Relaxed structures from a DFT study of Ge on Si's site next to interstitial N in Si (Fd-3m)

They can include metastable forms, forms that only their symmetry keeps from distorting, and reference structures, such as a clean host or a free molecule. Many lattices were held, and may come from another functional. Learned potentials proposed many of the starting structures, and made any amorphous part.

A supercell with the defect (1 Ge, 1 N and 215 Si atoms, charge -1), relaxed in r2SCAN:
217
Lattice="16.3327 0 0 0 0 16.3327 0 -16.3327 0" pbc="T T T"
Si 0.849 -15.862 0.417
Si 6.126 -15.656 0.676
Si 11.582 -15.639 0.691
Si 3.41 -12.947 0.667
Si 8.846 -12.927 0.682
Si 14.139 -12.775 0.746
Si 0.676 -10.206 0.682
Si 6.126 -10.207 0.678
Si 11.491 -10.133 0.681
Si 3.403 -7.488 0.679
Si 8.822 -7.455 0.678
Si 14.289 -7.484 0.682
Si 0.684 -4.764 0.674
Si 6.129 -4.767 0.673
Si 11.578 -4.754 0.675
Si 3.43 -2.073 0.658
Si 8.854 -2.038 0.679
Si 14.336 -2.017 0.668
N 15.858 -15.02 0.911
Si 4.767 -14.294 2.04
Si 10.209 -14.284 2.046
Si 2.046 -11.572 2.018
Si 7.484 -11.566 2.043
Si 4.764 -8.847 2.041
Si 15.647 -8.846 2.046
Si 2.041 -6.124 2.039
Si 7.476 -6.109 2.041
Si 12.93 -6.118 2.041
Si 4.775 -3.416 2.028
Si 10.216 -3.396 2.041
Si 15.659 -3.399 2.036
Si 2.09 -0.715 2.014
Si 7.489 -0.68 2.04
Si 12.966 -0.649 2.045
Si 12.804 -11.443 2.073
Si 10.159 -8.796 2.051
Si 15.349 -14.116 2.183
Si 3.403 -15.66 3.394
Si 8.847 -15.649 3.403
Ge 0.645 -12.909 3.434
Si 6.124 -12.932 3.402
Si 11.533 -12.903 3.424
Si 3.399 -10.218 3.389
Si 8.828 -10.192 3.409
Si 14.261 -10.174 3.42
Si 0.678 -7.485 3.402
Si 6.118 -7.478 3.399
Si 11.556 -7.466 3.406
Si 3.396 -4.755 3.397
Si 8.846 -4.755 3.399
Si 14.295 -4.758 3.4
Si 0.678 -2.019 3.385
Si 6.122 -2.042 3.396
Si 11.59 -2.026 3.385
Si 14.192 -15.613 3.526
Si 2.049 -14.309 4.773
Si 7.485 -14.289 4.766
Si 12.846 -14.258 4.845
Si 4.759 -11.572 4.761
Si 10.179 -11.552 4.782
Si 15.612 -11.523 4.807
Si 2.035 -8.856 4.756
Si 7.471 -8.836 4.768
Si 12.914 -8.818 4.779
Si 4.754 -6.12 4.758
Si 10.201 -6.11 4.767
Si 15.651 -6.121 4.764
Si 2.029 -3.387 4.755
Si 7.483 -3.399 4.759
Si 12.933 -3.395 4.759
Si 4.764 -0.678 4.76
Si 10.213 -0.678 4.758
Si 15.645 -0.66 4.763
Si 0.68 -15.653 6.132
Si 6.125 -15.653 6.125
Si 3.402 -12.938 6.124
Si 8.829 -12.924 6.141
Si 0.665 -10.191 6.14
Si 6.115 -10.207 6.125
Si 11.56 -10.199 6.134
Si 3.396 -7.491 6.115
Si 8.843 -7.481 6.125
Si 14.285 -7.471 6.136
Si 0.68 -4.76 6.122
Si 6.123 -4.764 6.118
Si 11.569 -4.755 6.123
Si 3.4 -2.04 6.121
Si 8.848 -2.04 6.117
Si 14.295 -2.036 6.122
Si 11.52 -15.645 6.169
Si 14.268 -12.913 6.153
Si 4.766 -14.29 7.488
Si 10.18 -14.283 7.517
Si 15.648 -14.287 7.487
Si 2.035 -11.572 7.48
Si 7.472 -11.563 7.495
Si 12.915 -11.555 7.51
Si 4.756 -8.846 7.484
Si 10.202 -8.84 7.492
Si 15.644 -8.84 7.493
Si 2.039 -6.13 7.478
Si 7.483 -6.122 7.485
Si 12.925 -6.113 7.491
Si 4.765 -3.404 7.477
Si 10.207 -3.397 7.483
Si 15.65 -3.402 7.486
Si 2.042 -0.682 7.488
Si 7.492 -0.679 7.481
Si 12.928 -0.675 7.485
Si 3.405 -15.654 8.847
Si 14.29 -15.651 8.85
Si 3.397 -10.213 8.843
Si 0.681 -7.498 8.839
Si 6.123 -7.488 8.844
Si 3.407 -4.774 8.833
Si 8.848 -4.763 8.845
Si 0.682 -2.046 8.847
Si 6.134 -2.047 8.834
Si 11.569 -2.04 8.845
Si 8.84 -15.655 8.859
Si 0.678 -12.931 8.85
Si 6.12 -12.932 8.855
Si 11.561 -12.928 8.864
Si 8.844 -10.207 8.852
Si 14.288 -10.202 8.861
Si 11.568 -7.483 8.851
Si 14.291 -4.762 8.85
Si 2.042 -14.294 10.209
Si 7.494 -14.289 10.205
Si 12.933 -14.29 10.216
Si 4.755 -11.571 10.21
Si 10.205 -11.565 10.219
Si 15.651 -11.572 10.215
Si 2.038 -8.856 10.208
Si 7.483 -8.847 10.209
Si 12.927 -8.844 10.217
Si 15.649 -6.153 10.184
Si 4.764 -6.128 10.205
Si 10.208 -6.122 10.21
Si 2.048 -3.418 10.191
Si 7.49 -3.403 10.206
Si 12.929 -3.397 10.208
Si 4.779 -0.687 10.192
Si 10.215 -0.678 10.212
Si 15.654 -0.683 10.208
Si 6.152 -15.661 11.545
Si 0.689 -4.814 11.52
Si 3.42 -2.058 11.542
Si 0.685 -15.659 11.57
Si 11.579 -15.656 11.58
Si 3.397 -12.933 11.575
Si 8.849 -12.932 11.576
Si 14.299 -12.938 11.585
Si 0.681 -10.217 11.58
Si 6.122 -10.213 11.568
Si 11.572 -10.212 11.58
Si 3.406 -7.498 11.563
Si 8.848 -7.488 11.569
Si 14.291 -7.489 11.575
Si 6.13 -4.769 11.564
Si 11.571 -4.762 11.57
Si 8.856 -2.044 11.568
Si 14.29 -2.041 11.57
Si 4.803 -14.299 12.886
Si 10.216 -14.289 12.936
Si 15.663 -14.304 12.944
Si 7.485 -11.57 12.93
Si 12.933 -11.577 12.944
Si 4.762 -8.855 12.93
Si 15.647 -8.855 12.938
Si 10.208 -8.848 12.933
Si 2.046 -6.14 12.918
Si 7.49 -6.126 12.93
Si 12.929 -6.123 12.932
Si 15.651 -3.479 12.85
Si 4.772 -3.41 12.922
Si 10.219 -3.397 12.934
Si 2.062 -0.707 12.897
Si 7.499 -0.682 12.926
Si 2.024 -11.587 12.955
Si 12.955 -0.661 12.952
Si 3.476 -15.681 14.216
Si 0.709 -2.169 14.164
Si 8.854 -15.653 14.294
Si 14.338 -15.665 14.335
Si 0.684 -12.965 14.331
Si 11.587 -12.95 14.312
Si 6.126 -12.935 14.287
Si 3.399 -10.215 14.294
Si 8.847 -10.213 14.291
Si 14.299 -10.225 14.311
Si 0.681 -7.489 14.289
Si 6.13 -7.496 14.287
Si 11.57 -7.487 14.291
Si 3.418 -4.788 14.279
Si 8.856 -4.765 14.288
Si 14.293 -4.764 14.288
Si 6.143 -2.054 14.281
Si 11.584 -2.033 14.295
Si 15.732 -0.833 15.51
Si 2.155 -14.335 15.572
Si 4.775 -6.138 15.647
Si 15.653 -6.126 15.65
Si 2.057 -3.431 15.626
Si 7.499 -3.407 15.649
Si 4.786 -0.695 15.635
Si 7.489 -14.291 15.651
Si 12.967 -14.28 15.692
Si 4.766 -11.572 15.653
Si 10.209 -11.569 15.652
Si 15.64 -11.59 15.694
Si 2.04 -8.848 15.653
Si 7.49 -8.847 15.652
Si 12.927 -8.846 15.655
Si 10.214 -6.12 15.653
Si 12.951 -3.384 15.661
Si 10.224 -0.672 15.66
